Relaxed structures from a DFT study of an adatom of Y on free-standing monolayer 1T-SnS2

They can include metastable forms and reference structures, such as a clean host or a free molecule. Learned potentials proposed many of the starting structures, and made any amorphous part.

A slab (S72Sn36Y, charge -1), relaxed in r2SCAN+rVV10:
109
Lattice="21.931 0 0 -10.9655 18.9928 0 0 0 19" pbc="T T F"
S 20.105 1.335 7.473
S -1.827 7.441 7.525
S 3.662 4.185 7.639
S 7.307 4.183 7.64
S 10.97 4.183 7.639
S 14.615 4.186 7.638
S 0.062 4.279 7.613
S 18.215 4.28 7.611
S 1.852 7.422 7.555
S 5.494 7.37 7.594
S 9.139 7.364 7.617
S 12.783 7.37 7.595
S 16.425 7.423 7.556
S 7.318 10.543 7.643
S 10.959 10.543 7.645
S -3.666 10.589 7.559
S 0.011 10.589 7.557
S 3.673 10.57 7.593
S 14.604 10.571 7.596
S -5.494 13.739 7.639
S -1.828 13.743 7.607
S 1.839 13.738 7.635
S 5.442 1.02 7.717
S 9.138 1.033 7.669
S 12.835 1.02 7.715
S 5.489 13.736 7.722
S 12.788 13.736 7.725
S -7.347 16.867 7.743
S -3.668 16.881 7.664
S 0.013 16.881 7.663
S 3.693 16.867 7.74
S 1.813 1.051 7.764
S 16.463 1.051 7.761
S 9.139 13.739 7.833
S 7.397 16.723 7.867
S 10.881 16.725 7.87
Sn -1.828 3.296 9.01
Sn -3.669 6.398 9.018
Sn 0.015 6.398 9.017
Sn -5.492 9.517 9.027
Sn -1.827 9.525 8.997
Sn 1.837 9.517 9.025
Sn 7.38 18.949 9.036
Sn 10.898 18.948 9.041
Sn 5.478 3.147 9.133
Sn 9.138 3.148 9.116
Sn 12.799 3.147 9.132
Sn 3.661 6.338 9.052
Sn 7.311 6.306 9.08
Sn 10.966 6.306 9.08
Sn 14.616 6.338 9.052
Sn 5.479 9.477 9.071
Sn 9.138 9.466 9.106
Sn 12.797 9.477 9.072
Sn -3.658 12.673 9.059
Sn 0.004 12.673 9.058
Sn 3.658 12.652 9.11
Sn 14.618 12.652 9.114
Sn -5.49 15.821 9.147
Sn -1.827 15.828 9.107
Sn 1.836 15.821 9.144
Sn -3.66 18.979 9.145
Sn 0.006 18.979 9.143
Sn 1.84 3.199 9.153
Sn 16.437 3.199 9.151
Sn 7.299 12.61 9.18
Sn 10.978 12.61 9.181
Sn 5.477 15.801 9.292
Sn 12.799 15.801 9.296
Sn -7.334 18.952 9.252
Sn 3.68 18.952 9.25
Sn 9.138 15.727 9.54
S 5.484 5.282 10.549
S 12.792 5.281 10.549
S -1.827 5.417 10.465
S 1.857 5.356 10.531
S 16.419 5.356 10.53
S 3.646 8.44 10.513
S 7.299 8.4 10.545
S 10.977 8.4 10.545
S 14.631 8.439 10.514
S -3.658 8.491 10.483
S 0.004 8.491 10.482
S -5.465 11.585 10.532
S -1.827 11.601 10.503
S 1.811 11.586 10.529
S 3.653 2.142 10.637
S 7.317 2.112 10.598
S 10.961 2.112 10.597
S 14.624 2.141 10.636
S 9.138 5.266 10.556
S 5.447 11.518 10.585
S 9.138 11.502 10.625
S 12.829 11.518 10.587
S -7.251 14.705 10.647
S 3.598 14.705 10.643
S -3.639 14.751 10.57
S -0.015 14.751 10.568
S -5.435 17.92 10.642
S -1.827 17.923 10.596
S 1.781 17.92 10.639
S -9.038 17.869 10.731
S 5.383 17.867 10.728
S -0.029 2.585 10.804
S 18.304 2.586 10.804
S 7.204 14.571 10.766
S 11.071 14.571 10.768
Y 20.102 0.726 11.346
S 9.138 17.21 11.527

A slab (S72Sn36Y, charge -1), relaxed in HSE06:
109
Lattice="21.9573 0 0 -10.9787 19.0156 0 0 0 19" pbc="T T F"
S 20.126 1.351 7.472
S -1.83 7.452 7.54
S 0.069 4.293 7.63
S 18.228 4.293 7.631
S 1.857 7.432 7.578
S 5.502 7.38 7.625
S 12.798 7.379 7.627
S 16.441 7.431 7.58
S -3.672 10.601 7.567
S 0.013 10.601 7.568
S 3.68 10.582 7.614
S 14.619 10.581 7.613
S -5.502 13.753 7.64
S -1.829 13.759 7.608
S 1.843 13.754 7.643
S 5.449 1.027 7.733
S 9.15 1.042 7.685
S 12.85 1.027 7.737
S 3.665 4.195 7.667
S 7.316 4.193 7.668
S 10.984 4.193 7.67
S 14.634 4.194 7.672
S 9.15 7.375 7.651
S 7.328 10.557 7.673
S 10.971 10.556 7.673
S 5.496 13.75 7.741
S 12.802 13.749 7.738
S -7.353 16.889 7.747
S -3.672 16.906 7.666
S 0.013 16.906 7.668
S 1.82 1.06 7.777
S 16.477 1.06 7.781
S 3.694 16.889 7.75
S 9.149 13.76 7.861
S 7.405 16.738 7.882
S 10.893 16.738 7.88
Sn -1.83 3.305 9.004
Sn -3.673 6.409 9.022
Sn 0.015 6.41 9.021
Sn -5.498 9.53 9.028
Sn -1.829 9.539 8.992
Sn 1.84 9.531 9.028
Sn -3.662 12.689 9.046
Sn 0.003 12.689 9.047
Sn 7.388 18.972 9.022
Sn 10.91 18.971 9.022
Sn 5.483 3.153 9.142
Sn 9.149 3.154 9.126
Sn 12.816 3.152 9.146
Sn 3.665 6.347 9.066
Sn 7.32 6.316 9.098
Sn 10.979 6.316 9.099
Sn 14.634 6.347 9.069
Sn 5.486 9.491 9.084
Sn 9.149 9.48 9.123
Sn 12.813 9.49 9.084
Sn 3.662 12.668 9.11
Sn 14.637 12.668 9.108
Sn -5.496 15.84 9.132
Sn -1.83 15.848 9.091
Sn 1.836 15.84 9.135
Sn -3.664 19.003 9.139
Sn 0.005 19.003 9.141
Sn 1.837 3.205 9.164
Sn 16.462 3.204 9.169
Sn 7.308 12.629 9.19
Sn 10.991 12.629 9.189
Sn -7.341 18.972 9.249
Sn 5.48 15.82 9.295
Sn 12.818 15.82 9.291
Sn 3.681 18.972 9.254
Sn 9.149 15.757 9.554
S -1.829 5.432 10.449
S 5.49 5.288 10.548
S 1.857 5.367 10.525
S 16.443 5.367 10.528
S 7.307 8.413 10.546
S 10.991 8.413 10.546
S -3.661 8.507 10.468
S 0.002 8.507 10.467
S 3.648 8.454 10.508
S 14.65 8.455 10.509
S -5.469 11.605 10.51
S -1.83 11.62 10.478
S 1.81 11.604 10.511
S -3.642 14.77 10.539
S -0.018 14.769 10.54
S 3.656 2.141 10.626
S 7.325 2.11 10.587
S 10.973 2.11 10.589
S 14.642 2.14 10.63
S 9.149 5.271 10.557
S 12.808 5.289 10.551
S 5.451 11.538 10.577
S 9.15 11.521 10.622
S 12.848 11.538 10.576
S -7.254 14.722 10.621
S 3.594 14.721 10.624
S -5.436 17.938 10.618
S -1.83 17.943 10.572
S 1.776 17.937 10.621
S -9.035 17.881 10.712
S 5.375 17.88 10.716
S -0.042 2.605 10.796
S 18.343 2.607 10.8
S 7.209 14.593 10.758
S 11.089 14.594 10.756
Y 20.13 0.726 11.315
S 9.15 17.234 11.528

A slab (S72Sn36Y, charge -2, net moment 1 μB), relaxed in r2SCAN+rVV10:
109
Lattice="21.931 0 0 -10.9655 18.9928 0 0 0 19" pbc="T T F"
S 19.978 1.112 7.535
S 10.953 16.742 7.54
S 5.509 1.041 7.627
S 12.794 1.049 7.605
S 1.95 1.126 7.556
S 9.138 1.055 7.606
S 16.42 1.056 7.623
S 3.656 4.248 7.628
S 7.326 4.227 7.61
S 10.96 4.231 7.611
S 14.619 4.228 7.608
S 18.255 4.249 7.625
S -1.829 7.382 7.612
S 1.83 7.376 7.613
S 5.482 7.384 7.607
S 9.146 7.373 7.61
S 12.784 7.381 7.609
S 16.451 7.377 7.603
S 10.974 10.542 7.606
S -3.646 10.555 7.592
S -0.005 10.565 7.598
S 3.661 10.553 7.596
S 7.305 10.554 7.604
S 14.614 10.558 7.603
S -5.486 13.718 7.612
S -1.816 13.704 7.597
S 1.819 13.712 7.6
S 5.488 13.708 7.61
S 9.123 13.692 7.622
S 12.812 13.685 7.625
S -3.663 16.886 7.612
S 0.008 16.884 7.595
S 3.65 16.888 7.61
S 0.015 4.215 7.668
S -7.306 16.894 7.668
S 7.328 16.89 7.664
Sn 10.96 18.99 8.569
Sn 3.725 0.006 9.13
Sn 14.59 -0.001 9.079
Sn 18.207 0.009 9.117
Sn 1.869 3.221 9.13
Sn 5.507 3.177 9.093
Sn 9.144 3.168 9.086
Sn 12.786 3.17 9.086
Sn 16.423 3.181 9.091
Sn 20.064 3.219 9.124
Sn 7.317 6.332 9.086
Sn 10.966 6.33 9.084
Sn 14.613 6.335 9.084
Sn -3.669 6.358 9.081
Sn -0.001 6.355 9.109
Sn 3.669 6.358 9.083
Sn -5.481 9.498 9.07
Sn -1.828 9.503 9.069
Sn 1.827 9.503 9.07
Sn 5.481 9.496 9.074
Sn 9.14 9.487 9.083
Sn 12.794 9.488 9.082
Sn -7.293 12.637 9.081
Sn 7.295 12.634 9.079
Sn 10.968 12.631 9.088
Sn -3.649 12.658 9.069
Sn 0 12.661 9.068
Sn 3.65 12.658 9.07
Sn -5.462 15.814 9.108
Sn -1.822 15.822 9.069
Sn 1.822 15.823 9.069
Sn 5.463 15.814 9.105
Sn 9.112 15.76 9.118
Sn 12.821 15.766 9.128
Sn -3.624 18.989 9.082
Sn 0 18.989 9.073
S -3.655 8.446 10.547
S 3.667 8.447 10.55
S -5.479 11.603 10.548
S -1.817 11.61 10.541
S 1.818 11.617 10.542
S 5.479 11.596 10.548
S 0.007 14.757 10.542
S -1.815 17.943 10.549
S 1.818 17.936 10.548
S 3.655 2.112 10.598
S 7.334 2.099 10.561
S 10.96 2.105 10.553
S 14.61 2.101 10.557
S 18.256 2.104 10.592
S -1.874 5.347 10.574
S 1.873 5.34 10.574
S 5.484 5.301 10.56
S 9.149 5.281 10.555
S 12.78 5.289 10.556
S 16.446 5.292 10.557
S 7.303 8.438 10.552
S 10.973 8.423 10.555
S 14.614 8.439 10.552
S -0.008 8.46 10.559
S 9.124 11.601 10.556
S 12.807 11.593 10.556
S -7.268 14.694 10.576
S 7.289 14.694 10.568
S -3.643 14.757 10.559
S 3.63 14.758 10.559
S 10.948 14.758 10.593
S -5.401 17.941 10.574
S 5.407 17.956 10.568
S 0.017 2.469 10.813
S 8.812 17.746 10.8
S -8.821 17.771 10.814
Y 10.955 18.988 11.465

A slab (S72Sn36Y, charge -2, net moment 1 μB), relaxed in r2SCAN+rVV10:
109
Lattice="21.931 0 0 -10.9655 18.9928 0 0 0 19" pbc="T T F"
S 1.955 1.113 7.535
S 10.98 16.743 7.535
S 9.143 1.047 7.595
S 16.429 1.04 7.635
S 5.513 1.054 7.613
S 12.801 1.053 7.606
S 19.982 1.126 7.563
S 3.676 4.247 7.617
S 7.317 4.227 7.594
S 10.979 4.231 7.603
S 14.613 4.225 7.612
S 18.28 4.245 7.636
S -1.826 7.372 7.612
S 1.829 7.38 7.605
S 5.483 7.376 7.59
S 9.152 7.378 7.595
S 12.791 7.369 7.603
S 16.454 7.38 7.606
S 10.963 10.543 7.594
S -3.657 10.552 7.588
S 0.008 10.565 7.59
S 3.649 10.555 7.581
S 7.319 10.556 7.589
S 14.631 10.551 7.594
S -5.483 13.707 7.598
S -1.815 13.71 7.589
S 1.82 13.704 7.589
S 5.489 13.719 7.604
S 9.126 13.687 7.616
S 12.809 13.691 7.612
S -3.646 16.888 7.598
S -0.001 16.885 7.588
S 3.668 16.889 7.612
S -0.012 4.214 7.671
S -7.325 16.891 7.654
S 7.31 16.897 7.67
Sn -10.957 18.988 8.57
Sn 3.728 0.008 9.11
Sn 18.212 0.004 9.14
Sn 1.871 3.219 9.124
Sn 5.512 3.181 9.079
Sn 9.149 3.169 9.074
Sn 12.792 3.167 9.084
Sn 16.429 3.177 9.102
Sn 20.068 3.219 9.14
Sn 7.321 6.334 9.068
Sn 10.97 6.329 9.073
Sn 14.619 6.331 9.084
Sn -3.664 6.356 9.086
Sn 0.005 6.354 9.107
Sn 3.672 6.357 9.071
Sn -5.477 9.495 9.068
Sn -1.823 9.501 9.065
Sn 1.832 9.502 9.059
Sn 5.484 9.496 9.056
Sn 9.141 9.486 9.068
Sn 12.796 9.485 9.073
Sn -7.291 12.633 9.067
Sn 7.297 12.634 9.07
Sn 10.967 12.629 9.078
Sn -3.646 12.657 9.059
Sn 0.004 12.66 9.058
Sn 3.652 12.656 9.058
Sn -5.458 15.814 9.092
Sn -1.818 15.823 9.059
Sn 1.826 15.821 9.064
Sn 5.466 15.812 9.106
Sn 9.114 15.763 9.123
Sn 12.823 15.761 9.109
Sn -3.62 18.991 9.068
Sn 0.004 18.988 9.068
Sn 3.629 18.988 9.086
S 7.324 2.1 10.545
S 10.973 2.104 10.547
S 5.492 5.291 10.545
S 9.153 5.29 10.543
S -3.663 8.449 10.547
S 3.661 8.446 10.536
S 7.32 8.436 10.536
S 10.961 8.422 10.542
S 14.63 8.439 10.547
S -5.475 11.597 10.538
S -1.814 11.619 10.533
S 1.822 11.61 10.53
S 5.482 11.599 10.535
S 9.129 11.591 10.544
S 12.809 11.6 10.545
S -3.627 14.756 10.547
S -0.004 14.755 10.533
S -1.815 17.936 10.538
S 1.817 17.941 10.547
S 3.683 2.102 10.585
S 14.599 2.097 10.565
S 18.281 2.108 10.608
S -1.866 5.343 10.579
S 1.881 5.348 10.57
S 12.783 5.282 10.55
S 16.449 5.302 10.565
S 0.014 8.46 10.554
S -7.284 14.695 10.557
S 7.275 14.691 10.569
S 3.646 14.751 10.554
S 10.986 14.752 10.584
S 5.406 17.938 10.579
S -5.403 17.954 10.557
S -0.007 2.467 10.817
S -8.806 17.746 10.792
S 8.826 17.766 10.816
Y -10.951 18.985 11.465

A slab (S72Sn36Y, charge +2, net moment 1 μB), relaxed in HSE06:
109
Lattice="21.9573 0 0 -10.9787 19.0156 0 0 0 19" pbc="T T F"
S 1.921 1.109 7.419
S 5.511 1.073 7.434
S 9.155 1.061 7.435
S 12.803 1.061 7.437
S 16.446 1.073 7.437
S 20.036 1.11 7.42
S 3.684 4.236 7.434
S 7.337 4.236 7.425
S 10.979 4.229 7.433
S 14.62 4.236 7.429
S 18.272 4.237 7.438
S 5.495 7.397 7.434
S 9.152 7.393 7.431
S 12.806 7.393 7.433
S 16.461 7.397 7.438
S 10.979 10.543 7.424
S -3.662 10.563 7.44
S -0.001 10.56 7.443
S 3.66 10.563 7.438
S 7.32 10.557 7.433
S 14.638 10.557 7.435
S -1.834 13.735 7.442
S 1.832 13.736 7.442
S 9.152 13.707 7.432
S 12.805 13.707 7.432
S 10.979 16.798 7.417
S 0 16.905 7.44
S -0.001 4.176 7.513
S -1.824 7.381 7.454
S 1.822 7.381 7.452
S -5.498 13.746 7.451
S 5.497 13.747 7.45
S -7.363 16.928 7.51
S -3.675 16.904 7.451
S 3.674 16.905 7.452
S 7.362 16.929 7.511
Sn 0 0 8.484
Sn 3.761 0.032 8.902
Sn 7.36 0.001 8.893
Sn 10.978 -0.001 8.89
Sn 14.597 0.001 8.895
Sn 18.196 0.031 8.904
Sn 1.908 3.242 8.904
Sn 5.543 3.2 8.879
Sn 9.164 3.177 8.889
Sn 12.792 3.177 8.891
Sn 16.414 3.201 8.883
Sn 20.049 3.242 8.906
Sn 7.333 6.348 8.887
Sn 10.978 6.339 8.89
Sn 14.624 6.349 8.891
Sn -3.681 6.373 8.897
Sn 0 6.37 8.923
Sn 3.681 6.373 8.893
Sn -5.489 9.508 8.891
Sn -1.83 9.518 8.894
Sn 1.829 9.518 8.892
Sn 5.489 9.508 8.887
Sn 9.147 9.49 8.886
Sn 12.81 9.491 8.888
Sn -7.3 12.641 8.892
Sn 7.299 12.641 8.891
Sn 10.979 12.615 8.877
Sn -3.651 12.672 8.893
Sn 0 12.677 8.893
Sn 3.65 12.672 8.891
Sn 9.125 15.743 8.901
Sn 12.832 15.743 8.901
Sn -5.463 15.831 8.92
Sn -1.821 15.841 8.893
Sn 1.821 15.841 8.893
Sn 5.462 15.831 8.921
S 7.322 2.117 10.341
S 10.978 2.111 10.345
S 14.634 2.117 10.344
S 5.494 5.283 10.34
S 9.149 5.283 10.342
S 12.807 5.283 10.344
S 16.462 5.283 10.345
S 3.661 8.46 10.347
S 7.317 8.453 10.342
S 10.978 8.451 10.341
S 14.639 8.453 10.345
S -5.483 11.616 10.349
S -1.829 11.622 10.348
S 1.828 11.622 10.347
S 5.482 11.615 10.347
S 9.151 11.616 10.339
S 12.806 11.616 10.34
S 0 14.788 10.347
S 10.979 14.787 10.348
S -1.823 17.956 10.349
S 1.821 17.955 10.35
S 3.662 2.114 10.35
S 18.295 2.114 10.353
S -1.851 5.299 10.365
S 1.852 5.299 10.363
S -3.661 8.461 10.351
S 0 8.462 10.36
S -7.316 14.764 10.36
S -3.652 14.785 10.359
S 3.651 14.785 10.358
S 7.316 14.763 10.36
S -5.465 17.969 10.361
S 5.465 17.969 10.363
S 0 2.305 10.512
S -8.984 17.863 10.509
S 8.983 17.863 10.51
Y 0 0 11.583

A slab (S72Sn36Y, charge +1), relaxed in HSE06:
109
Lattice="21.9573 0 0 -10.9787 19.0156 0 0 0 19" pbc="T T F"
S 1.961 1.13 7.535
S 19.998 1.13 7.535
S 5.495 7.395 7.544
S 9.151 7.393 7.542
S 12.807 7.392 7.541
S 16.463 7.395 7.543
S -3.659 10.567 7.541
S 0.001 10.567 7.546
S 3.66 10.567 7.542
S 7.321 10.561 7.543
S 10.979 10.555 7.541
S 14.638 10.561 7.542
S 10.979 16.754 7.533
S 5.501 1.062 7.588
S 9.154 1.059 7.562
S 12.805 1.058 7.562
S 16.458 1.062 7.589
S 0 4.195 7.634
S 3.672 4.228 7.58
S 7.33 4.228 7.552
S 10.979 4.223 7.551
S 14.629 4.228 7.552
S 18.286 4.228 7.58
S -1.821 7.39 7.556
S 1.822 7.39 7.556
S -5.488 13.747 7.563
S -1.829 13.738 7.554
S 1.83 13.738 7.555
S 5.489 13.747 7.564
S 9.15 13.724 7.578
S 12.808 13.724 7.577
S -7.342 16.919 7.641
S -3.666 16.9 7.572
S 0.001 16.905 7.559
S 3.667 16.9 7.573
S 7.343 16.919 7.642
Sn 0.001 0 8.562
Sn 7.353 0 9.022
Sn 10.979 -0.001 9.013
Sn 14.606 0 9.023
Sn 5.527 3.191 9.019
Sn 9.16 3.175 9.012
Sn 12.799 3.175 9.012
Sn 16.431 3.191 9.019
Sn 7.33 6.345 9.001
Sn 10.979 6.339 8.997
Sn 14.629 6.345 9
Sn -3.675 6.368 9.004
Sn 0.001 6.367 9.032
Sn 3.676 6.368 9.005
Sn -5.488 9.509 8.991
Sn -1.83 9.516 8.994
Sn 1.831 9.516 8.994
Sn 5.489 9.509 8.992
Sn 9.149 9.496 8.996
Sn 12.809 9.496 8.995
Sn -7.302 12.649 9.005
Sn 7.303 12.649 9.007
Sn 10.979 12.634 9.009
Sn -3.652 12.673 9
Sn 0 12.677 9.002
Sn 3.653 12.673 9
Sn -5.464 15.832 9.044
Sn -1.822 15.843 9.011
Sn 1.823 15.843 9.011
Sn 5.465 15.832 9.045
Sn 3.73 0.013 9.072
Sn 18.228 0.013 9.073
Sn 1.876 3.224 9.065
Sn 20.082 3.224 9.065
Sn 9.125 15.78 9.067
Sn 12.833 15.78 9.067
S 10.979 8.448 10.447
S 7.319 8.454 10.448
S 14.64 8.454 10.447
S 3.668 2.12 10.503
S 7.331 2.123 10.471
S 10.979 2.115 10.465
S 14.627 2.123 10.471
S 18.29 2.12 10.503
S -1.864 5.335 10.481
S 1.865 5.335 10.481
S 5.502 5.293 10.462
S 9.154 5.289 10.454
S 12.805 5.289 10.454
S 16.456 5.293 10.461
S -3.665 8.468 10.45
S 0 8.471 10.462
S 3.666 8.468 10.451
S -5.479 11.606 10.453
S -1.828 11.619 10.452
S 1.829 11.619 10.452
S 5.48 11.606 10.454
S 9.15 11.604 10.457
S 12.808 11.604 10.456
S -7.294 14.732 10.485
S 7.295 14.732 10.486
S -3.644 14.777 10.474
S 0 14.785 10.462
S 3.645 14.777 10.475
S 10.979 14.776 10.498
S -5.429 17.964 10.493
S -1.814 17.955 10.47
S 1.815 17.955 10.471
S 5.43 17.964 10.494
S 0 2.475 10.72
S -8.838 17.778 10.724
S 8.839 17.779 10.724
Y 0.001 0.002 11.467

A slab (S72Sn36Y, net moment 1 μB), relaxed in HSE06:
109
Lattice="21.9573 0 0 -10.9787 19.0156 0 0 0 19" pbc="T T F"
S -1.828 7.415 7.607
S 1.835 7.397 7.611
S 5.492 7.367 7.618
S 9.147 7.375 7.633
S 12.799 7.385 7.628
S 16.448 7.414 7.613
S -3.666 10.582 7.587
S 0.006 10.58 7.579
S 3.668 10.565 7.589
S 7.33 10.553 7.631
S 14.625 10.575 7.621
S 1.839 13.747 7.618
S -1.828 13.75 7.609
S 9.144 1.047 7.68
S 12.823 1.046 7.704
S 3.643 4.174 7.727
S 7.304 4.192 7.675
S 10.975 4.203 7.66
S 14.626 4.212 7.672
S 18.261 4.259 7.73
S 10.978 10.566 7.659
S -5.494 13.748 7.652
S 5.494 13.742 7.676
S 12.808 13.75 7.747
S -3.666 16.905 7.675
S 0.01 16.91 7.652
S 3.689 16.899 7.714
S 5.458 1.032 7.762
S 16.459 1.083 7.788
S 0.026 4.233 7.762
S 9.169 13.762 7.799
S -7.339 16.897 7.792
S 1.811 1.041 7.929
S 20.082 1.235 7.91
S 7.387 16.814 7.857
S 10.949 16.831 7.966
Sn -5.496 9.528 9.049
Sn -1.828 9.533 9.026
Sn 1.838 9.522 9.032
Sn 0.004 12.681 9.042
Sn 9.147 3.162 9.126
Sn 12.794 3.168 9.137
Sn 7.32 6.322 9.092
Sn 10.971 6.326 9.091
Sn -3.687 6.419 9.085
Sn 0.015 6.403 9.098
Sn 3.669 6.351 9.088
Sn 14.619 6.357 9.088
Sn 5.484 9.49 9.054
Sn 9.149 9.482 9.094
Sn 12.807 9.494 9.085
Sn 7.305 12.622 9.129
Sn -7.303 12.652 9.115
Sn -3.652 12.68 9.055
Sn 3.657 12.659 9.069
Sn -5.469 15.829 9.15
Sn -1.821 15.842 9.089
Sn 1.829 15.836 9.103
Sn -0.005 19.007 9.128
Sn 5.497 3.16 9.181
Sn 16.417 3.225 9.18
Sn -1.85 3.351 9.212
Sn 10.992 12.627 9.185
Sn 5.468 15.793 9.217
Sn 7.231 18.931 9.155
Sn -3.64 19.004 9.151
Sn 3.626 18.995 9.202
Sn 1.859 3.209 9.279
Sn -9.094 15.774 9.315
Sn -7.267 18.977 9.303
Sn -10.841 18.882 9.379
Sn 9.153 15.732 9.451
S 7.307 8.432 10.524
S 10.98 8.426 10.538
S -3.67 8.517 10.51
S 0.007 8.515 10.506
S 3.659 8.47 10.507
S 14.642 8.46 10.524
S -5.462 11.6 10.526
S -1.821 11.623 10.493
S 1.822 11.612 10.499
S 5.454 11.554 10.532
S -0.002 14.769 10.53
S 7.345 2.111 10.604
S 10.974 2.11 10.581
S 14.617 2.137 10.623
S 5.501 5.303 10.567
S 9.149 5.282 10.553
S 12.795 5.294 10.553
S 1.874 5.395 10.592
S 16.425 5.355 10.568
S -1.861 5.472 10.576
S 9.137 11.541 10.585
S 12.84 11.551 10.578
S -7.23 14.691 10.644
S 3.611 14.734 10.582
S -3.624 14.761 10.551
S -1.809 17.938 10.575
S 1.785 17.936 10.598
S 3.701 2.13 10.702
S 7.216 14.603 10.682
S -5.389 17.925 10.652
S 5.368 17.902 10.674
S 11.054 14.629 10.753
S -8.903 17.798 10.825
S 18.269 2.498 10.897
S -0.003 2.692 10.978
S 8.871 17.36 11.321
Y 20.203 0.833 11.421

A slab (S72Sn36Y, net moment 1 μB), relaxed in HSE06:
109
Lattice="21.9573 0 0 -10.9787 19.0156 0 0 0 19" pbc="T T F"
S 19.998 1.119 7.537
S 10.968 16.758 7.549
S 5.499 1.048 7.601
S 1.955 1.131 7.555
S 9.15 1.061 7.565
S 12.806 1.056 7.562
S 16.456 1.067 7.595
S 3.657 4.238 7.599
S 7.33 4.232 7.569
S 10.972 4.233 7.565
S 14.636 4.236 7.567
S 18.279 4.24 7.598
S -1.825 7.393 7.576
S 1.823 7.385 7.573
S 5.493 7.396 7.565
S 9.151 7.389 7.567
S 12.805 7.397 7.568
S 16.464 7.392 7.568
S -3.654 10.568 7.558
S -0.006 10.569 7.554
S 3.668 10.567 7.551
S 7.317 10.564 7.565
S 10.987 10.559 7.574
S 14.631 10.566 7.572
S -5.491 13.742 7.583
S -1.829 13.727 7.556
S 1.831 13.736 7.554
S 5.494 13.736 7.572
S 9.151 13.72 7.601
S 12.813 13.714 7.609
S -3.673 16.902 7.579
S 0.006 16.907 7.554
S 3.662 16.905 7.571
S 0.012 4.209 7.651
S -7.327 16.918 7.659
S 7.351 16.919 7.651
Sn 21.952 0 8.567
Sn 10.978 -0.001 9.011
Sn 14.606 0.002 9.023
Sn 5.518 3.186 9.038
Sn 9.155 3.174 9.023
Sn 12.798 3.176 9.021
Sn 16.434 3.192 9.035
Sn 7.325 6.343 9.024
Sn 10.977 6.339 9.021
Sn 14.628 6.346 9.025
Sn -3.675 6.368 9.029
Sn 3.672 6.367 9.027
Sn -5.488 9.51 9.018
Sn -1.831 9.517 9.011
Sn 1.829 9.516 9.006
Sn 5.487 9.509 9.011
Sn 9.149 9.497 9.027
Sn 12.809 9.498 9.029
Sn 10.981 12.639 9.044
Sn -7.302 12.651 9.037
Sn -3.653 12.673 9.014
Sn 0 12.678 9.001
Sn 3.654 12.674 9.005
Sn 7.303 12.65 9.027
Sn -1.823 15.843 9.01
Sn 1.823 15.845 9.006
Sn -3.629 19.013 9.03
Sn 3.729 0.008 9.096
Sn 18.229 0.014 9.081
Sn 1.871 3.226 9.091
Sn 20.085 3.226 9.087
Sn -0.002 6.367 9.055
Sn -5.466 15.832 9.062
Sn 5.467 15.835 9.051
Sn 9.126 15.78 9.086
Sn 12.835 15.784 9.102
S 3.658 2.117 10.53
S 7.341 2.113 10.485
S 10.972 2.11 10.471
S 14.627 2.117 10.48
S 18.273 2.111 10.523
S -1.87 5.349 10.508
S 1.865 5.344 10.505
S 5.497 5.302 10.485
S 9.152 5.284 10.474
S 12.799 5.292 10.475
S 16.454 5.292 10.483
S 7.309 8.45 10.473
S 10.983 8.44 10.478
S 14.632 8.448 10.478
S -3.66 8.465 10.475
S -0.008 8.473 10.48
S 3.668 8.468 10.47
S -5.478 11.613 10.479
S -1.824 11.623 10.463
S 1.826 11.63 10.457
S 5.475 11.609 10.469
S 9.143 11.611 10.487
S 12.811 11.603 10.491
S -7.277 14.723 10.518
S 7.296 14.727 10.502
S -3.645 14.775 10.486
S 0.007 14.783 10.46
S 3.633 14.777 10.477
S 10.959 14.772 10.533
S -5.417 17.959 10.511
S -1.811 17.962 10.472
S 1.814 17.955 10.468
S 5.422 17.975 10.499
S 8.824 17.772 10.742
S 0.015 2.474 10.752
S -8.838 17.797 10.761
Y 21.947 0.001 11.463
